Relaxed surfaces of CaNi2O4 (Cmcm)

Miller indices refer to the conventional cell with roughly a = 3.1 Å, b = 9.8 Å, c = 9.6 Å. A slab's termination, or an adsorbate's site, needn't be the most stable one. Unless it was free, the lattice is the bulk crystal's, which may come from another functional.

A (130) slab (10 Ca, 20 Ni and 40 O atoms, net moment 20 μB), relaxed in r2SCAN with the first 22 atoms held:
70
Lattice="6.5913 0 0 0 9.5004 0 0 0 25.1915" pbc="T T F"
O 0.953 0.995 10.83
O 0.953 3.755 10.83
O 3.41 2.375 11.075
Ca 5.635 2.375 11.101
Ca 2.083 7.125 11.897
O 4.308 7.125 11.923
O 0.174 5.745 12.168
O 0.174 8.505 12.168
Ni 4.829 5.405 12.415
Ni 4.829 8.845 12.415
O 2.823 0 12.596
O 2.823 4.75 12.596
Ni 0.818 0.655 12.777
Ni 0.818 4.095 12.777
O 5.473 0.995 13.023
O 5.473 3.755 13.023
O 1.338 2.375 13.268
Ca 3.563 2.375 13.294
Ca 0.012 7.125 14.091
O 2.237 7.125 14.117
O 4.693 5.745 14.362
O 4.693 8.505 14.362
O 1.905 7.125 7.467
Ca 6.229 7.125 7.52
O 4.278 5.716 7.81
O 4.278 8.535 7.81
Ni 2.435 5.497 8.118
Ni 2.435 8.754 8.118
O 0.199 4.821 8.438
O 0.199 9.429 8.438
Ni 4.909 0.622 8.516
Ni 4.909 4.129 8.516
O 3.012 0.957 8.639
O 3.012 3.793 8.639
O 5.542 2.375 8.738
Ca 1.187 2.375 8.754
Ca 4.158 7.125 9.722
O 6.363 7.125 9.727
O 2.248 5.761 10.033
O 2.248 8.49 10.033
Ni 0.29 5.413 10.253
Ni 0.29 8.837 10.253
O 4.714 0.08 10.494
O 4.714 4.671 10.494
Ni 2.854 0.649 10.616
Ni 2.854 4.101 10.616
Ni 2.792 5.4 14.576
Ni 2.792 8.851 14.576
O 0.933 4.83 14.697
O 0.933 9.421 14.697
Ni 5.356 0.663 14.939
Ni 5.356 4.087 14.939
O 3.398 1.011 15.158
O 3.398 3.739 15.158
Ca 1.488 2.375 15.469
O 5.874 2.375 15.465
Ca 4.459 7.125 16.438
O 0.104 7.125 16.454
O 2.634 5.707 16.553
O 2.634 8.544 16.553
Ni 0.737 5.372 16.675
Ni 0.737 8.879 16.675
O 5.448 0.071 16.754
O 5.448 4.679 16.754
Ni 3.211 0.747 17.074
Ni 3.211 4.003 17.074
O 1.368 0.966 17.382
O 1.368 3.785 17.382
O 3.741 2.375 17.724
Ca 6.009 2.375 17.672
